Relaxed structures from a DFT study of Mo(CO)3 adsorbed on Si-terminated Mo3Si(110)

They can include metastable forms and reference structures, such as a clean host or a free molecule. Learned potentials proposed many of the starting structures, and made any amorphous part.

A slab (C3Mo49O3Si24), relaxed in rev-vdW-DF2 with the first 32 atoms held:
79
Lattice="11.9807 0 0 -3.9936 11.2955 0 0 0 22.5" pbc="T T F"
Si 5.99 0 6
Si 9.984 1.412 6
Si 1.997 2.824 6
Si 5.99 4.236 6
Si -1.997 5.648 6
Si 1.997 7.06 6
Si 5.99 8.472 6
Si -1.997 9.884 6
Mo 0.499 0.706 6.865
Mo 3.494 0.706 6.865
Mo -0.499 3.53 6.865
Mo 8.486 3.53 6.865
Mo 4.493 6.354 6.865
Mo 7.488 6.354 6.865
Mo 0.499 9.178 6.865
Mo 3.494 9.178 6.865
Mo 7.987 0.706 7.729
Mo 5.99 2.118 7.729
Mo 3.994 3.53 7.729
Mo 1.997 4.942 7.729
Mo 0 6.354 7.729
Mo -1.997 7.766 7.729
Mo 7.987 9.178 7.729
Mo 5.99 10.589 7.729
Mo 1.498 2.118 8.594
Mo 10.483 2.118 8.594
Mo 6.489 4.942 8.594
Mo 9.485 4.942 8.594
Mo 2.496 7.766 8.594
Mo 5.491 7.766 8.594
Mo -1.498 10.589 8.594
Mo 1.498 10.589 8.594
Si 0.016 0.015 9.439
Si 3.986 1.407 9.431
Si 7.99 2.828 9.444
Si 0.003 4.22 9.437
Si 4.002 5.668 9.438
Si 7.972 7.057 9.437
Si 3.992 9.875 9.43
Si 0.013 8.49 9.451
Mo 9.444 0.617 10.316
Mo 6.547 0.787 10.345
Mo 5.421 3.462 10.315
Mo 2.554 3.627 10.317
Mo 1.432 6.297 10.347
Mo -1.467 6.396 10.265
Mo -2.527 9.097 10.348
Mo 6.562 9.264 10.318
Mo 2.03 9.207 11.147
Mo 0.017 10.629 11.15
Mo 2.014 0.721 11.158
Mo 0.004 2.117 11.162
Mo 9.982 3.518 11.157
Mo 7.978 4.936 11.157
Mo 5.989 6.357 11.162
Mo 4.002 7.787 11.157
Mo 4.449 2.091 12.094
Mo 7.539 2.191 12.098
Mo 0.441 4.882 12.082
Mo 3.51 5.044 12.113
Mo 8.45 7.692 12.083
Mo -0.484 7.788 12.057
Mo 4.482 10.539 12.094
Mo 7.579 10.638 12.113
Si 9.96 1.341 12.69
Si 2.039 2.903 12.691
Si 5.931 4.189 12.689
Si -1.959 5.701 12.686
Si 6.051 8.537 12.69
Si 6.048 0.084 12.762
Si 1.925 7.078 12.758
Si -1.954 9.822 12.759
Mo 0.697 9.429 13.849
C 2.369 9.276 14.945
C 0.023 10.948 14.977
C -0.186 8.175 15.143
O 3.631 0.518 15.643
O 3.328 9.188 15.589
O -0.676 7.474 15.923

A slab (C3Mo49O3Si24), relaxed in rev-vdW-DF2 with the first 32 atoms held:
79
Lattice="11.9807 0 0 -3.9936 11.2955 0 0 0 22.5" pbc="T T F"
Si 5.99 0 6
Si 9.984 1.412 6
Si 1.997 2.824 6
Si 5.99 4.236 6
Si -1.997 5.648 6
Si 1.997 7.06 6
Si 5.99 8.472 6
Si -1.997 9.884 6
Mo 0.499 0.706 6.865
Mo 3.494 0.706 6.865
Mo -0.499 3.53 6.865
Mo 8.486 3.53 6.865
Mo 4.493 6.354 6.865
Mo 7.488 6.354 6.865
Mo 0.499 9.178 6.865
Mo 3.494 9.178 6.865
Mo 7.987 0.706 7.729
Mo 5.99 2.118 7.729
Mo 3.994 3.53 7.729
Mo 1.997 4.942 7.729
Mo 0 6.354 7.729
Mo -1.997 7.766 7.729
Mo 7.987 9.178 7.729
Mo 5.99 10.589 7.729
Mo 1.498 2.118 8.594
Mo 10.483 2.118 8.594
Mo 6.489 4.942 8.594
Mo 9.485 4.942 8.594
Mo 2.496 7.766 8.594
Mo 5.491 7.766 8.594
Mo -1.498 10.589 8.594
Mo 1.498 10.589 8.594
Si 0.008 0.004 9.431
Si 3.977 1.397 9.439
Si 7.988 2.833 9.43
Si 4.009 5.65 9.437
Si 7.979 7.039 9.439
Si -0.003 8.487 9.437
Si 3.991 9.88 9.444
Si -0.013 4.217 9.452
Mo 9.427 0.624 10.345
Mo 6.53 0.795 10.315
Mo 5.419 3.443 10.318
Mo 2.527 3.61 10.348
Mo 1.467 6.311 10.266
Mo -1.432 6.41 10.348
Mo -2.554 9.08 10.317
Mo 6.559 9.245 10.315
Mo -0.017 2.078 11.149
Mo 9.951 3.501 11.148
Mo 1.98 0.691 11.158
Mo 7.978 4.921 11.157
Mo 5.992 6.35 11.162
Mo 4.003 7.771 11.157
Mo 1.999 9.189 11.157
Mo -0.004 10.59 11.162
Mo 4.402 2.069 12.113
Mo 7.499 2.168 12.094
Mo 0.484 4.919 12.057
Mo 3.531 5.016 12.083
Mo 8.471 7.663 12.113
Mo -0.441 7.825 12.082
Mo 4.442 10.517 12.098
Mo 7.532 10.616 12.094
Si 6.014 0.071 12.689
Si 5.93 4.17 12.691
Si 1.959 7.006 12.686
Si 6.05 8.518 12.689
Si -2.039 9.804 12.69
Si 9.925 1.328 12.761
Si 1.954 2.885 12.759
Si -1.925 5.628 12.759
Mo -0.692 3.273 13.85
C -0.017 1.748 14.967
C 9.624 3.416 14.96
C 0.192 4.523 15.147
O 0.366 0.876 15.626
O 8.673 3.498 15.616
O 0.685 5.219 15.929

A slab (C3Mo49O3Si24), relaxed in rev-vdW-DF2 with the first 32 atoms held:
79
Lattice="11.9807 0 0 -3.9936 11.2955 0 0 0 22.5" pbc="T T F"
Si 5.99 0 6
Si 9.984 1.412 6
Si 1.997 2.824 6
Si 5.99 4.236 6
Si -1.997 5.648 6
Si 1.997 7.06 6
Si 5.99 8.472 6
Si -1.997 9.884 6
Mo 0.499 0.706 6.865
Mo 3.494 0.706 6.865
Mo -0.499 3.53 6.865
Mo 8.486 3.53 6.865
Mo 4.493 6.354 6.865
Mo 7.488 6.354 6.865
Mo 0.499 9.178 6.865
Mo 3.494 9.178 6.865
Mo 7.987 0.706 7.729
Mo 5.99 2.118 7.729
Mo 3.994 3.53 7.729
Mo 1.997 4.942 7.729
Mo 0 6.354 7.729
Mo -1.997 7.766 7.729
Mo 7.987 9.178 7.729
Mo 5.99 10.589 7.729
Mo 1.498 2.118 8.594
Mo 10.483 2.118 8.594
Mo 6.489 4.942 8.594
Mo 9.485 4.942 8.594
Mo 2.496 7.766 8.594
Mo 5.491 7.766 8.594
Mo -1.498 10.589 8.594
Mo 1.498 10.589 8.594
Si 0.008 0.004 9.43
Si 3.977 1.397 9.439
Si 7.989 2.833 9.431
Si 4.009 5.65 9.437
Si 7.979 7.039 9.439
Si -0.003 8.487 9.437
Si 3.991 9.88 9.444
Si -0.013 4.217 9.452
Mo 9.427 0.624 10.345
Mo 6.53 0.794 10.315
Mo 5.419 3.443 10.318
Mo 2.527 3.611 10.348
Mo 1.467 6.311 10.266
Mo -1.432 6.41 10.348
Mo -2.554 9.08 10.318
Mo 6.559 9.245 10.315
Mo -0.017 2.077 11.148
Mo 9.952 3.5 11.149
Mo 1.98 0.691 11.157
Mo 7.979 4.921 11.158
Mo 5.992 6.35 11.162
Mo 4.004 7.771 11.157
Mo 1.999 9.189 11.157
Mo -0.004 10.59 11.162
Mo 4.401 2.069 12.113
Mo 7.498 2.168 12.094
Mo 0.483 4.919 12.057
Mo 3.531 5.016 12.082
Mo 8.471 7.663 12.113
Mo -0.442 7.825 12.083
Mo 4.441 10.517 12.098
Mo 7.532 10.616 12.094
Si 6.014 0.071 12.689
Si 5.93 4.17 12.69
Si 1.959 7.006 12.686
Si 6.05 8.518 12.689
Si -2.039 9.805 12.69
Si 9.925 1.328 12.761
Si 1.954 2.886 12.759
Si -1.925 5.628 12.759
Mo -0.681 3.264 13.85
C 0.009 1.741 14.958
C 9.637 3.394 14.966
C 0.201 4.516 15.147
O 0.403 0.87 15.612
O 8.688 3.467 15.625
O 0.692 5.213 15.929

A slab (C3Mo49O3Si24), relaxed in rev-vdW-DF2 with the first 32 atoms held:
79
Lattice="11.9807 0 0 -3.9936 11.2955 0 0 0 22.5" pbc="T T F"
Si 5.99 0 6
Si 9.984 1.412 6
Si 1.997 2.824 6
Si 5.99 4.236 6
Si -1.997 5.648 6
Si 1.997 7.06 6
Si 5.99 8.472 6
Si -1.997 9.884 6
Mo 0.499 0.706 6.865
Mo 3.494 0.706 6.865
Mo -0.499 3.53 6.865
Mo 8.486 3.53 6.865
Mo 4.493 6.354 6.865
Mo 7.488 6.354 6.865
Mo 0.499 9.178 6.865
Mo 3.494 9.178 6.865
Mo 7.987 0.706 7.729
Mo 5.99 2.118 7.729
Mo 3.994 3.53 7.729
Mo 1.997 4.942 7.729
Mo 0 6.354 7.729
Mo -1.997 7.766 7.729
Mo 7.987 9.178 7.729
Mo 5.99 10.589 7.729
Mo 1.498 2.118 8.594
Mo 10.483 2.118 8.594
Mo 6.489 4.942 8.594
Mo 9.485 4.942 8.594
Mo 2.496 7.766 8.594
Mo 5.491 7.766 8.594
Mo -1.498 10.589 8.594
Mo 1.498 10.589 8.594
Si 3.992 1.403 9.43
Si 8.004 2.838 9.439
Si -0.008 4.232 9.43
Si 3.996 5.652 9.444
Si 7.99 7.044 9.437
Si 0.008 8.492 9.439
Si 3.978 9.881 9.437
Si 0.013 0.019 9.452
Mo 9.453 0.625 10.348
Mo 6.562 0.793 10.318
Mo 5.45 3.442 10.315
Mo 2.554 3.612 10.345
Mo 1.428 6.286 10.315
Mo -1.44 6.451 10.318
Mo -2.562 9.121 10.348
Mo 6.52 9.221 10.266
Mo 2.03 0.736 11.148
Mo 0.017 2.159 11.149
Mo 10.001 3.545 11.158
Mo 7.991 4.941 11.162
Mo 5.988 6.343 11.157
Mo 3.984 7.76 11.157
Mo 1.995 9.181 11.162
Mo 0.008 10.611 11.158
Mo 4.483 2.068 12.094
Mo 7.579 2.167 12.113
Mo 0.456 4.915 12.095
Mo 3.546 5.015 12.098
Mo 8.428 7.707 12.083
Mo -0.484 7.868 12.113
Mo 4.456 10.515 12.083
Mo 7.504 10.612 12.057
Si 6.051 0.066 12.691
Si 5.966 4.165 12.689
Si -1.955 5.727 12.69
Si 1.937 7.014 12.689
Si 6.028 8.525 12.686
Si 10.026 1.351 12.759
Si 2.056 2.908 12.761
Si -2.069 9.903 12.76
Mo 0.686 0.968 13.849
C 2.348 0.834 14.966
C 0 2.494 14.957
C 7.791 11.011 15.146
O 3.297 0.757 15.625
O -0.388 3.368 15.609
O 7.301 10.312 15.928

A slab (C3Mo49O3Si24), relaxed in rev-vdW-DF2 with the first 32 atoms held:
79
Lattice="11.9807 0 0 -3.9936 11.2955 0 0 0 22.5" pbc="T T F"
Si 5.99 0 6
Si 9.984 1.412 6
Si 1.997 2.824 6
Si 5.99 4.236 6
Si -1.997 5.648 6
Si 1.997 7.06 6
Si 5.99 8.472 6
Si -1.997 9.884 6
Mo 0.499 0.706 6.865
Mo 3.494 0.706 6.865
Mo -0.499 3.53 6.865
Mo 8.486 3.53 6.865
Mo 4.493 6.354 6.865
Mo 7.488 6.354 6.865
Mo 0.499 9.178 6.865
Mo 3.494 9.178 6.865
Mo 7.987 0.706 7.729
Mo 5.99 2.118 7.729
Mo 3.994 3.53 7.729
Mo 1.997 4.942 7.729
Mo 0 6.354 7.729
Mo -1.997 7.766 7.729
Mo 7.987 9.178 7.729
Mo 5.99 10.589 7.729
Mo 1.498 2.118 8.594
Mo 10.483 2.118 8.594
Mo 6.489 4.942 8.594
Mo 9.485 4.942 8.594
Mo 2.496 7.766 8.594
Mo 5.491 7.766 8.594
Mo -1.498 10.589 8.594
Mo 1.498 10.589 8.594
Si 3.993 1.404 9.429
Si 8.004 2.838 9.439
Si -0.008 4.231 9.431
Si 3.996 5.651 9.444
Si 7.99 7.044 9.437
Si 0.008 8.491 9.438
Si 3.979 9.881 9.437
Si 0.013 0.018 9.452
Mo 9.454 0.625 10.348
Mo 6.563 0.793 10.318
Mo 5.451 3.441 10.316
Mo 2.554 3.611 10.345
Mo 1.429 6.286 10.315
Mo -1.44 6.45 10.317
Mo -2.561 9.12 10.347
Mo 6.521 9.22 10.266
Mo 2.032 0.734 11.145
Mo 0.019 2.157 11.152
Mo 10.002 3.544 11.159
Mo 7.992 4.94 11.162
Mo 5.989 6.342 11.157
Mo 3.985 7.76 11.157
Mo 1.996 9.181 11.162
Mo 0.01 10.61 11.155
Mo 4.482 2.067 12.094
Mo 7.579 2.166 12.113
Mo 0.456 4.916 12.094
Mo 3.546 5.014 12.098
Mo 8.429 7.705 12.082
Mo -0.483 7.868 12.112
Mo 4.458 10.516 12.083
Mo 7.504 10.613 12.057
Si 6.051 0.065 12.69
Si 5.966 4.164 12.69
Si -1.954 5.727 12.691
Si 1.938 7.013 12.689
Si 6.029 8.525 12.686
Si 10.028 1.35 12.759
Si 2.053 2.909 12.762
Si -2.068 9.9 12.758
Mo 0.721 0.944 13.85
C 2.404 0.779 14.926
C 0.07 2.459 14.998
C 7.84 10.977 15.146
O 3.369 0.684 15.559
O -0.298 3.32 15.678
O 7.362 10.27 15.928
